Relaxed structures from a DFT study of gaseous GaBr2; name: gallium dibromide

They can include metastable forms and fragments. An ion may have rearranged or come apart. Learned potentials proposed many of the starting structures.

The neutral form of GaBr2 (2 Br and 1 Ga atoms, doublet), relaxed in ωB97X-D3(BJ):
3
pbc="F F F"
Ga -0.411 0.193 -0.632
Br 1.296 -1.339 -0.774
Br -0.885 1.146 1.405

The cation of GaBr2 (2 Br and 1 Ga atoms, charge +1, singlet), relaxed in ωB97X-D3(BJ):
3
pbc="F F F"
Ga 0.001 0 0.001
Br 1.169 -1.386 -1.169
Br -1.17 1.386 1.168

The anion of GaBr2 (2 Br and 1 Ga atoms, charge -1, singlet), relaxed in ωB97X-D3(BJ):
3
pbc="F F F"
Ga -0.59 0.262 -0.892
Br 1.342 -1.33 -0.6
Br -0.752 1.068 1.492
